Relaxed surfaces of VCr2C2 (Cmcm)

Miller indices refer to the conventional cell with roughly a = 2.8 Å, b = 9.2 Å, c = 6.9 Å. A slab's termination, or an adsorbate's site, needn't be the most stable one. Unless it was free, the lattice is the bulk crystal's, which may come from another functional.

A (130) slab with H added as an adsorbate (16 C, 16 Cr, 1 H and 8 V atoms), relaxed in RPBE with the first 20 atoms held:
41
Lattice="6.2979 0 0 0 7.1241 0 0 0 22.0505" pbc="T T F"
C 1.238 5.343 6.191
V 5.555 5.343 6.225
C 4.891 0.056 6.435
C 4.891 3.506 6.435
Cr 2.986 4.072 6.662
Cr 2.986 6.614 6.662
Cr 0.504 0.552 6.928
C 2.231 1.781 6.889
Cr 0.504 3.01 6.928
V 4.262 1.781 7.185
V 1.143 5.343 8.203
C 3.241 5.343 8.167
Cr 4.898 4.094 8.55
Cr 4.898 6.592 8.55
C 0.517 0.02 8.743
C 0.517 3.542 8.743
Cr 2.459 0.536 8.897
Cr 2.459 3.026 8.897
C 4.137 1.781 9.234
V 6.158 1.781 9.343
V 3.128 5.343 10.209
C 5.152 5.343 10.304
Cr 0.536 4.099 10.643
Cr 0.536 6.587 10.643
C 2.471 3.577 10.807
C 2.471 7.109 10.807
Cr 4.387 0.538 11.002
Cr 4.387 3.024 11.002
V 1.829 1.781 11.358
C 6.057 1.781 11.399
V 5.038 5.343 12.341
Cr 2.469 4.086 12.625
Cr 2.469 6.6 12.625
C 0.763 5.343 12.654
Cr 6.284 0.502 12.938
Cr 6.284 3.06 12.938
C 4.368 3.651 13.087
C 4.368 7.035 13.087
C 1.826 1.781 13.338
V 3.799 1.781 13.351
H 5.65 1.781 14.017

A (130) slab with H added as an adsorbate (16 C, 16 Cr, 1 H and 8 V atoms), relaxed in RPBE with the first 20 atoms held:
41
Lattice="6.2979 0 0 0 7.1241 0 0 0 22.0505" pbc="T T F"
C 1.238 5.343 6.191
V 5.555 5.343 6.225
C 4.891 0.056 6.435
C 4.891 3.506 6.435
Cr 2.986 4.072 6.662
Cr 2.986 6.614 6.662
Cr 0.504 0.552 6.928
C 2.231 1.781 6.889
Cr 0.504 3.01 6.928
V 4.262 1.781 7.185
V 1.143 5.343 8.203
C 3.241 5.343 8.167
Cr 4.898 4.094 8.55
Cr 4.898 6.592 8.55
C 0.517 0.02 8.743
C 0.517 3.542 8.743
Cr 2.459 0.536 8.897
Cr 2.459 3.026 8.897
C 4.137 1.781 9.234
V 6.158 1.781 9.343
V 3.118 5.342 10.211
C 5.149 5.331 10.299
Cr 0.524 4.086 10.651
Cr 0.534 6.591 10.657
C 2.465 0.008 10.8
C 2.453 3.561 10.808
Cr 4.38 0.56 10.993
Cr 4.369 3.046 10.983
C 6.042 1.811 11.388
V 1.852 1.778 11.489
V 5.021 5.366 12.332
Cr 2.471 4.106 12.626
C 0.75 5.415 12.646
Cr 2.511 6.505 12.578
Cr 6.247 0.502 12.883
Cr 6.252 3.109 12.887
C 4.38 3.666 13.094
C 4.37 7.073 13.115
V 3.771 1.816 13.285
C 1.666 2.171 13.508
H 1.86 1.924 14.579

A (130) slab (16 C, 16 Cr and 8 V atoms), relaxed in RPBE with the first 20 atoms held:
40
Lattice="6.2979 0 0 0 7.1241 0 0 0 22.0505" pbc="T T F"
C 1.238 5.343 6.191
V 5.555 5.343 6.225
C 4.891 0.056 6.435
C 4.891 3.506 6.435
Cr 2.986 4.072 6.662
Cr 2.986 6.614 6.662
Cr 0.504 0.552 6.928
C 2.231 1.781 6.889
Cr 0.504 3.01 6.928
V 4.262 1.781 7.185
V 1.143 5.343 8.203
C 3.241 5.343 8.167
Cr 4.898 4.094 8.55
Cr 4.898 6.592 8.55
C 0.517 0.02 8.743
C 0.517 3.542 8.743
Cr 2.459 0.536 8.897
Cr 2.459 3.026 8.897
C 4.137 1.781 9.234
V 6.158 1.781 9.343
V 3.129 5.343 10.208
C 5.15 5.343 10.315
Cr 0.533 4.098 10.652
Cr 0.533 6.588 10.652
C 2.473 3.582 10.807
C 2.473 7.105 10.807
Cr 4.389 0.533 11.002
Cr 4.389 3.029 11.002
V 1.847 1.781 11.346
C 6.045 1.781 11.384
V 5.027 5.343 12.364
Cr 2.486 4.112 12.622
Cr 2.486 6.574 12.622
C 0.761 5.343 12.657
Cr 0.006 0.51 12.889
Cr 0.006 3.053 12.889
C 4.398 3.619 13.117
C 4.398 7.067 13.117
V 3.737 1.781 13.326
C 1.752 1.781 13.358
